Relaxed structures from a DFT study of Si on Mo's site in free-standing monolayer MoSi2N4

They can include metastable forms and reference structures, such as a clean host or a free molecule. Learned potentials proposed many of the starting structures, and made any amorphous part.

A slab (Mo35N144Si73, charge +1, net moment 1 μB), relaxed in rev-vdW-DF2:
252
Lattice="17.4158 0 0 -8.7079 15.0825 0 0 0 23" pbc="T T F"
N 1.449 0.835 8.036
N 4.354 0.838 8.018
N 7.256 0.838 8.014
N 10.159 0.838 8.013
N 13.062 0.838 8.016
N 15.969 0.835 8.041
N 2.903 3.35 8.019
N 5.806 3.352 8.013
N 8.708 3.352 8.014
N 11.61 3.352 8.014
N 14.513 3.351 8.017
N -1.45 5.86 8.017
N 1.45 5.861 8.015
N 4.354 5.865 8.014
N 7.256 5.865 8.014
N 10.159 5.865 8.014
N 13.062 5.865 8.014
N -2.902 8.379 8.014
N 0 8.378 8.015
N 2.903 8.379 8.015
N 5.805 8.379 8.013
N 8.708 8.379 8.013
N 11.611 8.379 8.014
N -4.357 10.896 8.016
N -1.452 10.893 8.016
N 1.452 10.893 8.015
N 4.357 10.896 8.015
N 7.258 10.893 8.019
N 10.159 10.893 8.017
N -2.907 13.408 8.016
N 0 13.407 8.014
N 2.908 13.408 8.017
N 8.709 13.41 8.036
N 0 3.334 8.054
N -5.821 13.415 8.054
N 5.821 13.415 8.053
Si 2.9 1.673 8.507
Si 5.806 1.677 8.508
Si 8.708 1.676 8.508
Si 11.61 1.677 8.507
Si 14.515 1.675 8.505
Si -1.453 4.185 8.515
Si 1.452 4.186 8.512
Si 4.355 4.19 8.507
Si 7.257 4.19 8.508
Si 10.159 4.19 8.508
Si 13.061 4.19 8.507
Si -2.902 6.702 8.508
Si 0 6.702 8.509
Si 2.902 6.702 8.508
Si 5.805 6.703 8.507
Si 8.708 6.703 8.508
Si 11.611 6.703 8.508
Si -4.354 9.217 8.507
Si -1.451 9.217 8.509
Si 1.451 9.217 8.508
Si 4.355 9.218 8.507
Si 7.257 9.216 8.507
Si 10.159 9.215 8.508
Si -5.808 11.732 8.511
Si -2.904 11.731 8.509
Si 0 11.731 8.508
Si 2.904 11.732 8.508
Si 5.809 11.731 8.512
Si 8.709 11.734 8.507
Si -4.356 14.247 8.511
Si -1.452 14.245 8.507
Si 1.452 14.245 8.507
Si 4.357 14.248 8.514
Si 0.002 1.66 8.565
Si -7.27 14.252 8.569
Si 7.271 14.25 8.564
N 0.009 1.595 10.32
N 2.908 1.67 10.259
N 5.808 1.678 10.255
N 8.708 1.677 10.255
N 11.606 1.676 10.254
N 14.506 1.68 10.255
N -1.454 4.187 10.262
N 1.451 4.192 10.26
N 4.357 4.193 10.254
N 7.257 4.189 10.255
N 10.158 4.19 10.255
N 13.06 4.193 10.254
N -2.903 6.704 10.255
N 0.001 6.705 10.256
N 2.903 6.703 10.255
N 5.805 6.704 10.254
N 8.708 6.703 10.255
N 11.61 6.703 10.255
N -4.352 9.216 10.254
N -1.451 9.216 10.256
N 1.451 9.217 10.255
N 4.354 9.217 10.255
N 7.255 9.213 10.254
N 10.159 9.214 10.255
N -5.806 11.727 10.259
N -2.903 11.731 10.256
N 0 11.731 10.255
N 2.901 11.729 10.255
N 5.803 11.73 10.26
N 8.716 11.729 10.259
N -4.351 14.247 10.259
N -1.45 14.244 10.254
N 1.451 14.245 10.255
N 4.355 14.248 10.262
N -7.338 14.292 10.323
N 7.331 14.277 10.319
Mo 2.926 0.001 11.5
Mo 5.811 0.003 11.5
Mo 8.708 -0.001 11.5
Mo 11.606 0.004 11.5
Mo 14.503 0.009 11.5
Mo 1.452 2.531 11.5
Mo 4.355 2.516 11.5
Mo 7.26 2.514 11.5
Mo 10.157 2.514 11.5
Mo 13.059 2.516 11.5
Mo 15.952 2.518 11.5
Mo -0.001 5.029 11.5
Mo 2.909 5.029 11.5
Mo 5.806 5.03 11.5
Mo 8.708 5.028 11.5
Mo 11.609 5.029 11.5
Mo 14.507 5.03 11.5
Mo -4.353 7.542 11.5
Mo -1.45 7.542 11.5
Mo 1.451 7.542 11.5
Mo 4.353 7.542 11.5
Mo 7.255 7.539 11.5
Mo 10.16 7.538 11.5
Mo 5.807 10.049 11.5
Mo 11.61 10.049 11.5
Mo -2.902 10.055 11.5
Mo 0 10.055 11.5
Mo 2.901 10.055 11.5
Mo 8.707 10.053 11.5
Mo 10.169 12.548 11.5
Mo -4.355 12.569 11.5
Mo -1.451 12.568 11.5
Mo 1.451 12.568 11.5
Mo 4.353 12.569 11.5
Mo 7.242 12.559 11.5
Si -8.705 15.08 11.5
N 0.009 1.595 12.681
N 2.908 1.67 12.741
N 5.808 1.678 12.745
N 8.708 1.677 12.745
N 11.606 1.676 12.746
N 14.506 1.68 12.746
N -1.454 4.187 12.738
N 1.451 4.192 12.741
N 4.357 4.193 12.746
N 7.257 4.189 12.745
N 10.158 4.19 12.745
N 13.06 4.193 12.746
N -2.903 6.704 12.745
N 0.001 6.706 12.745
N 2.903 6.703 12.745
N 5.805 6.704 12.746
N 8.709 6.703 12.745
N 11.61 6.703 12.745
N -4.352 9.217 12.746
N -1.451 9.216 12.744
N 1.451 9.217 12.744
N 4.354 9.217 12.745
N 7.255 9.213 12.746
N 10.159 9.214 12.745
N -5.806 11.727 12.741
N -2.903 11.731 12.744
N 0 11.731 12.744
N 2.901 11.729 12.744
N 5.803 11.731 12.74
N 8.716 11.729 12.741
N -4.351 14.247 12.741
N -1.45 14.244 12.746
N 1.451 14.245 12.745
N 4.355 14.249 12.737
N -7.338 14.292 12.677
N 7.331 14.278 12.68
Si 0.002 1.661 14.436
Si -7.27 14.253 14.431
Si 7.271 14.251 14.435
Si 2.9 1.674 14.493
Si 5.806 1.677 14.492
Si 8.708 1.676 14.492
Si 11.61 1.677 14.493
Si 14.515 1.675 14.495
Si -1.453 4.185 14.486
Si 1.452 4.186 14.488
Si 4.355 4.19 14.493
Si 7.257 4.19 14.492
Si 10.159 4.19 14.492
Si 13.061 4.19 14.493
Si -2.902 6.702 14.493
Si 0 6.702 14.492
Si 2.902 6.702 14.493
Si 5.805 6.703 14.493
Si 8.708 6.703 14.492
Si 11.611 6.703 14.492
Si -4.354 9.217 14.493
Si -1.451 9.217 14.491
Si 1.452 9.217 14.492
Si 4.355 9.218 14.492
Si 7.257 9.216 14.493
Si 10.159 9.215 14.492
Si -5.808 11.732 14.489
Si -2.904 11.732 14.491
Si 0 11.731 14.491
Si 2.904 11.732 14.491
Si 5.809 11.732 14.488
Si 8.709 11.734 14.492
Si -4.356 14.247 14.489
Si -1.452 14.245 14.493
Si 1.452 14.245 14.492
Si 4.357 14.248 14.485
N 0 3.334 14.947
N -5.82 13.416 14.946
N 5.821 13.416 14.946
N 1.449 0.835 14.964
N 4.354 0.838 14.982
N 7.257 0.838 14.986
N 10.16 0.838 14.986
N 13.062 0.838 14.984
N 15.969 0.836 14.96
N 2.903 3.35 14.981
N 5.806 3.352 14.987
N 8.708 3.352 14.986
N 11.61 3.352 14.986
N 14.513 3.351 14.984
N -1.45 5.86 14.983
N 1.451 5.861 14.985
N 4.354 5.865 14.987
N 7.256 5.865 14.986
N 10.159 5.865 14.986
N 13.062 5.865 14.986
N -2.902 8.379 14.986
N 0 8.378 14.985
N 2.903 8.379 14.985
N 5.805 8.38 14.986
N 8.708 8.379 14.987
N 11.611 8.379 14.986
N -4.357 10.896 14.984
N -1.452 10.894 14.984
N 1.452 10.894 14.985
N 4.357 10.896 14.984
N 7.258 10.894 14.981
N 10.159 10.893 14.982
N -2.907 13.408 14.984
N 0 13.407 14.986
N 2.908 13.408 14.982
N 8.709 13.41 14.963

A slab (Mo35N144Si73, net moment 2 μB), relaxed in rev-vdW-DF2:
252
Lattice="17.4158 0 0 -8.7079 15.0825 0 0 0 23" pbc="T T F"
N 1.448 0.836 8.038
N 4.355 0.839 8.008
N 7.257 0.838 8.009
N 10.159 0.838 8.01
N 13.062 0.838 8.012
N 15.966 0.835 8.033
N 0 3.332 8.049
N 2.904 3.352 8.008
N 5.806 3.352 8.01
N 8.708 3.352 8.01
N 11.61 3.352 8.01
N 14.513 3.35 8.014
N -1.45 5.861 8.009
N 1.45 5.861 8.01
N 4.354 5.866 8.009
N 7.257 5.866 8.01
N 10.16 5.866 8.011
N 13.062 5.865 8.009
N -2.903 8.379 8.01
N 0 8.378 8.01
N 2.902 8.379 8.009
N 5.805 8.38 8.01
N 8.708 8.379 8.01
N 11.611 8.38 8.009
N -4.357 10.896 8.009
N -1.452 10.893 8.01
N 1.452 10.893 8.011
N 4.356 10.895 8.009
N 7.257 10.893 8.012
N 10.158 10.894 8.014
N -5.822 13.417 8.049
N -2.907 13.408 8.01
N 0 13.406 8.008
N 2.906 13.407 8.009
N 5.821 13.416 8.048
N 8.706 13.41 8.033
Si 2.902 1.676 8.508
Si 5.806 1.676 8.51
Si 8.708 1.675 8.51
Si 11.61 1.676 8.511
Si 14.516 1.673 8.512
Si -1.451 4.185 8.515
Si 1.453 4.184 8.518
Si 4.354 4.19 8.51
Si 7.257 4.19 8.511
Si 10.159 4.19 8.511
Si 13.062 4.189 8.51
Si -2.901 6.702 8.51
Si 0 6.701 8.511
Si 2.902 6.702 8.509
Si 5.805 6.703 8.51
Si 8.708 6.703 8.511
Si 11.611 6.704 8.51
Si -4.354 9.219 8.509
Si -1.451 9.217 8.51
Si 1.451 9.217 8.51
Si 4.354 9.218 8.509
Si 7.257 9.217 8.511
Si 10.159 9.217 8.51
Si -5.809 11.734 8.515
Si -2.905 11.732 8.51
Si -0.001 11.731 8.51
Si 2.904 11.731 8.511
Si 5.808 11.732 8.512
Si 8.707 11.735 8.512
Si -4.358 14.249 8.518
Si -1.453 14.244 8.509
Si 1.452 14.244 8.509
Si 4.357 14.246 8.512
Si -0.002 1.659 8.573
Si -7.272 14.252 8.573
Si 7.27 14.252 8.577
N -0.011 1.585 10.321
N 2.918 1.685 10.25
N 5.812 1.675 10.254
N 8.708 1.676 10.254
N 11.608 1.677 10.255
N 14.505 1.671 10.259
N -1.45 4.193 10.257
N 1.456 4.188 10.259
N 4.356 4.195 10.254
N 7.258 4.191 10.255
N 10.159 4.19 10.255
N 13.06 4.193 10.254
N -2.902 6.704 10.254
N 0 6.705 10.255
N 2.903 6.705 10.253
N 5.805 6.704 10.254
N 8.708 6.703 10.255
N 11.612 6.704 10.254
N -4.353 9.218 10.254
N -1.451 9.217 10.254
N 1.451 9.217 10.254
N 4.351 9.216 10.253
N 7.256 9.214 10.255
N 10.161 9.214 10.254
N -5.801 11.73 10.257
N -2.901 11.73 10.254
N -0.001 11.731 10.254
N 2.902 11.73 10.255
N 5.803 11.726 10.256
N 8.7 11.727 10.259
N -4.353 14.25 10.258
N -1.45 14.244 10.253
N 1.449 14.243 10.253
N 4.348 14.245 10.256
N -7.341 14.281 10.321
N 7.339 14.292 10.325
Si 0.012 0.007 11.5
Mo 2.911 0.022 11.5
Mo 5.81 0 11.5
Mo 8.708 -0.001 11.5
Mo 11.605 0 11.5
Mo 14.488 0.003 11.5
Mo -1.454 2.529 11.5
Mo 1.475 2.51 11.5
Mo 4.362 2.519 11.5
Mo 7.259 2.515 11.5
Mo 10.157 2.514 11.5
Mo 13.059 2.517 11.5
Mo -2.905 5.029 11.5
Mo 0.002 5.027 11.5
Mo 2.905 5.031 11.5
Mo 5.807 5.029 11.5
Mo 8.709 5.028 11.5
Mo 11.61 5.03 11.5
Mo -4.352 7.542 11.5
Mo -1.45 7.542 11.5
Mo 1.451 7.542 11.5
Mo 4.353 7.542 11.5
Mo 7.256 7.54 11.5
Mo 10.161 7.54 11.5
Mo -5.805 10.052 11.5
Mo -2.901 10.055 11.5
Mo 0 10.055 11.5
Mo 2.901 10.054 11.5
Mo 5.802 10.05 11.5
Mo 8.709 10.051 11.5
Mo 7.245 12.546 11.5
Mo -7.244 12.559 11.5
Mo -4.353 12.571 11.5
Mo -1.451 12.569 11.5
Mo 1.45 12.568 11.5
Mo 4.354 12.569 11.5
N -0.011 1.584 12.679
N 2.918 1.685 12.75
N 5.812 1.675 12.746
N 8.708 1.676 12.746
N 11.608 1.677 12.746
N 14.505 1.671 12.742
N -1.45 4.193 12.743
N 1.456 4.188 12.742
N 4.356 4.195 12.746
N 7.258 4.191 12.746
N 10.159 4.19 12.745
N 13.06 4.193 12.746
N -2.902 6.704 12.746
N 0 6.705 12.746
N 2.903 6.705 12.747
N 5.805 6.704 12.746
N 8.708 6.703 12.745
N 11.612 6.704 12.746
N -4.353 9.218 12.746
N -1.451 9.218 12.746
N 1.451 9.217 12.746
N 4.351 9.216 12.747
N 7.256 9.214 12.745
N 10.161 9.214 12.746
N -5.801 11.73 12.743
N -2.901 11.73 12.745
N -0.001 11.731 12.746
N 2.902 11.731 12.745
N 5.803 11.726 12.744
N 8.7 11.727 12.741
N -4.353 14.25 12.742
N -1.45 14.244 12.747
N 1.449 14.243 12.747
N 4.348 14.245 12.744
N -7.341 14.281 12.678
N 7.339 14.292 12.675
Si -0.001 1.659 14.427
Si -7.272 14.252 14.426
Si 7.27 14.253 14.424
Si 2.902 1.676 14.492
Si 5.806 1.676 14.49
Si 8.708 1.675 14.49
Si 11.61 1.676 14.489
Si 14.516 1.673 14.488
Si -1.451 4.185 14.485
Si 1.453 4.184 14.483
Si 4.354 4.19 14.49
Si 7.257 4.19 14.489
Si 10.159 4.19 14.489
Si 13.062 4.189 14.49
Si -2.901 6.702 14.491
Si 0 6.701 14.49
Si 2.902 6.702 14.491
Si 5.805 6.704 14.49
Si 8.708 6.703 14.489
Si 11.611 6.704 14.49
Si -4.354 9.219 14.49
Si -1.451 9.217 14.49
Si 1.451 9.217 14.49
Si 4.354 9.218 14.491
Si 7.257 9.217 14.489
Si 10.159 9.217 14.49
Si -5.809 11.734 14.485
Si -2.905 11.732 14.489
Si -0.001 11.731 14.49
Si 2.904 11.732 14.489
Si 5.808 11.733 14.487
Si 8.707 11.736 14.488
Si -4.358 14.249 14.482
Si -1.453 14.244 14.491
Si 1.452 14.244 14.491
Si 4.357 14.246 14.488
N 1.448 0.836 14.963
N 4.355 0.838 14.992
N 7.257 0.838 14.992
N 10.16 0.838 14.991
N 13.062 0.838 14.988
N 15.966 0.835 14.968
N 0 3.333 14.952
N 2.904 3.352 14.992
N 5.806 3.352 14.99
N 8.708 3.352 14.99
N 11.61 3.352 14.99
N 14.513 3.35 14.986
N -1.45 5.861 14.991
N 1.45 5.861 14.99
N 4.354 5.866 14.991
N 7.257 5.866 14.99
N 10.16 5.866 14.989
N 13.062 5.865 14.991
N -2.903 8.379 14.99
N 0 8.378 14.99
N 2.902 8.379 14.991
N 5.805 8.38 14.99
N 8.708 8.379 14.99
N 11.611 8.38 14.991
N -4.357 10.896 14.991
N -1.452 10.893 14.99
N 1.452 10.893 14.989
N 4.356 10.896 14.991
N 7.257 10.893 14.987
N 10.158 10.894 14.986
N -5.822 13.417 14.951
N -2.907 13.408 14.99
N 0 13.406 14.991
N 2.906 13.407 14.991
N 5.821 13.416 14.952
N 8.706 13.41 14.967

A slab (Mo35N144Si73, charge -1, net moment 1 μB), relaxed in rev-vdW-DF2:
252
Lattice="17.4158 0 0 -8.7079 15.0825 0 0 0 23" pbc="T T F"
N 1.449 0.837 8.031
N 4.354 0.838 8.006
N 7.257 0.837 8.005
N 10.159 0.837 8.005
N 13.062 0.838 8.006
N 15.968 0.837 8.031
N 0 3.333 8.044
N 2.903 3.352 8.006
N 5.805 3.352 8.006
N 8.708 3.351 8.007
N 11.611 3.352 8.007
N 14.513 3.352 8.006
N -1.45 5.862 8.005
N 1.45 5.862 8.005
N 4.354 5.866 8.005
N 7.256 5.865 8.007
N 10.16 5.865 8.007
N 13.062 5.866 8.005
N -2.902 8.379 8.004
N 0 8.379 8.005
N 2.902 8.379 8.004
N 5.805 8.379 8.005
N 8.708 8.379 8.006
N 11.611 8.379 8.005
N -4.356 10.896 8.005
N -1.452 10.893 8.005
N 1.452 10.893 8.005
N 4.356 10.896 8.005
N 7.256 10.892 8.006
N 10.159 10.892 8.006
N -5.822 13.416 8.044
N -2.906 13.407 8.005
N 0 13.406 8.004
N 2.906 13.407 8.005
N 5.822 13.416 8.044
N 8.708 13.41 8.031
Si 2.899 1.674 8.515
Si 5.804 1.675 8.513
Si 8.708 1.674 8.513
Si 11.612 1.675 8.513
Si 14.517 1.674 8.515
Si -1.451 4.184 8.52
Si 1.451 4.184 8.52
Si 4.352 4.189 8.513
Si 7.256 4.189 8.514
Si 10.16 4.189 8.514
Si 13.064 4.189 8.513
Si -2.901 6.702 8.511
Si 0 6.701 8.513
Si 2.901 6.702 8.511
Si 5.804 6.704 8.513
Si 8.708 6.704 8.514
Si 11.612 6.704 8.513
Si -4.354 9.219 8.511
Si -1.451 9.217 8.512
Si 1.451 9.217 8.512
Si 4.354 9.219 8.511
Si 7.257 9.219 8.513
Si 10.159 9.219 8.513
Si -5.81 11.734 8.52
Si -2.905 11.732 8.513
Si 0 11.731 8.512
Si 2.905 11.732 8.513
Si 5.81 11.734 8.52
Si 8.708 11.735 8.515
Si -4.36 14.247 8.52
Si -1.453 14.244 8.511
Si 1.453 14.244 8.511
Si 4.36 14.247 8.52
Si 0 1.659 8.585
Si -7.271 14.253 8.585
Si 7.272 14.253 8.585
N 0 1.58 10.325
N 2.914 1.682 10.254
N 5.81 1.675 10.254
N 8.708 1.675 10.254
N 11.606 1.675 10.254
N 14.502 1.682 10.254
N -1.453 4.193 10.257
N 1.453 4.193 10.257
N 4.355 4.194 10.254
N 7.257 4.19 10.255
N 10.159 4.19 10.255
N 13.061 4.194 10.254
N -2.901 6.706 10.253
N 0 6.706 10.254
N 2.901 6.706 10.253
N 5.804 6.704 10.254
N 8.708 6.703 10.255
N 11.612 6.704 10.254
N -4.351 9.217 10.253
N -1.451 9.218 10.254
N 1.451 9.218 10.254
N 4.351 9.217 10.253
N 7.253 9.213 10.254
N 10.163 9.213 10.254
N -5.803 11.728 10.257
N -2.901 11.73 10.254
N 0 11.73 10.254
N 2.9 11.73 10.254
N 5.803 11.728 10.257
N 8.708 11.717 10.253
N -4.35 14.244 10.257
N -1.45 14.242 10.253
N 1.45 14.242 10.253
N 4.35 14.244 10.257
N -7.341 14.294 10.325
N 7.34 14.294 10.325
Mo 2.914 0.012 11.5
Mo 14.502 0.012 11.5
Mo 1.467 2.518 11.5
Mo 4.36 2.517 11.5
Mo 7.258 2.513 11.5
Mo 10.158 2.513 11.5
Mo 13.056 2.517 11.5
Mo 15.949 2.518 11.5
Mo -2.902 5.031 11.5
Mo 0 5.028 11.5
Mo 2.902 5.031 11.5
Mo 5.805 5.029 11.5
Mo 8.708 5.027 11.5
Mo 11.61 5.029 11.5
Mo -4.352 7.542 11.5
Mo -1.451 7.543 11.5
Mo 1.451 7.543 11.5
Mo 4.352 7.542 11.5
Mo 7.255 7.54 11.5
Mo 10.161 7.54 11.5
Mo 8.708 10.048 11.5
Mo -5.802 10.053 11.5
Mo -2.901 10.055 11.5
Mo 0 10.055 11.5
Mo 2.901 10.055 11.5
Mo 5.802 10.053 11.5
Mo -4.354 12.568 11.5
Mo -1.45 12.567 11.5
Mo 1.45 12.567 11.5
Mo 4.353 12.568 11.5
Mo 7.263 12.552 11.5
Mo 10.153 12.552 11.5
Si -8.707 15.08 11.5
Mo -2.899 15.08 11.5
Mo 0 15.08 11.5
Mo 2.899 15.08 11.5
N 0 1.58 12.675
N 2.914 1.682 12.746
N 5.81 1.675 12.746
N 8.708 1.675 12.746
N 11.606 1.675 12.746
N 14.502 1.682 12.746
N -1.453 4.193 12.743
N 1.453 4.193 12.743
N 4.355 4.194 12.746
N 7.257 4.19 12.745
N 10.159 4.19 12.745
N 13.061 4.194 12.746
N -2.901 6.706 12.747
N 0 6.706 12.746
N 2.901 6.706 12.747
N 5.804 6.704 12.746
N 8.708 6.703 12.745
N 11.612 6.704 12.746
N -4.351 9.217 12.747
N -1.451 9.218 12.746
N 1.451 9.217 12.746
N 4.351 9.217 12.747
N 7.253 9.213 12.746
N 10.163 9.213 12.746
N -5.803 11.728 12.743
N -2.901 11.73 12.746
N 0 11.73 12.746
N 2.9 11.73 12.746
N 5.803 11.727 12.743
N 8.708 11.717 12.747
N -4.35 14.244 12.743
N -1.45 14.242 12.747
N 1.45 14.242 12.747
N 4.35 14.244 12.743
N -7.341 14.294 12.676
N 7.34 14.294 12.676
Si 0 1.659 14.415
Si -7.272 14.253 14.415
Si 7.272 14.253 14.415
Si 2.899 1.674 14.485
Si 5.804 1.675 14.487
Si 8.708 1.674 14.487
Si 11.612 1.675 14.486
Si 14.517 1.673 14.485
Si -1.451 4.184 14.48
Si 1.451 4.184 14.48
Si 4.352 4.189 14.486
Si 7.256 4.189 14.486
Si 10.16 4.189 14.486
Si 13.064 4.189 14.486
Si -2.901 6.702 14.489
Si 0 6.701 14.487
Si 2.901 6.702 14.489
Si 5.804 6.704 14.487
Si 8.708 6.704 14.486
Si 11.612 6.704 14.487
Si -4.354 9.219 14.489
Si -1.451 9.217 14.488
Si 1.451 9.217 14.488
Si 4.354 9.219 14.489
Si 7.256 9.219 14.487
Si 10.159 9.219 14.487
Si -5.81 11.734 14.48
Si -2.905 11.732 14.487
Si 0 11.731 14.488
Si 2.905 11.732 14.487
Si 5.81 11.734 14.48
Si 8.708 11.735 14.485
Si -4.36 14.247 14.48
Si -1.453 14.244 14.489
Si 1.453 14.244 14.489
Si 4.36 14.247 14.48
N 1.449 0.837 14.969
N 4.354 0.838 14.994
N 7.257 0.837 14.995
N 10.159 0.837 14.995
N 13.062 0.838 14.994
N 15.968 0.836 14.969
N 0 3.333 14.957
N 2.903 3.352 14.994
N 5.805 3.352 14.994
N 8.708 3.351 14.993
N 11.611 3.352 14.993
N 14.513 3.352 14.994
N -1.45 5.862 14.995
N 1.45 5.862 14.995
N 4.354 5.866 14.995
N 7.256 5.865 14.993
N 10.16 5.865 14.993
N 13.062 5.866 14.995
N -2.902 8.379 14.996
N 0 8.379 14.995
N 2.902 8.379 14.996
N 5.805 8.379 14.995
N 8.708 8.379 14.994
N 11.611 8.379 14.995
N -4.356 10.896 14.995
N -1.452 10.893 14.995
N 1.452 10.893 14.995
N 4.356 10.896 14.995
N 7.256 10.892 14.994
N 10.159 10.892 14.994
N -5.822 13.416 14.956
N -2.906 13.407 14.995
N 0 13.406 14.996
N 2.906 13.407 14.995
N 5.821 13.416 14.956
N 8.708 13.41 14.969
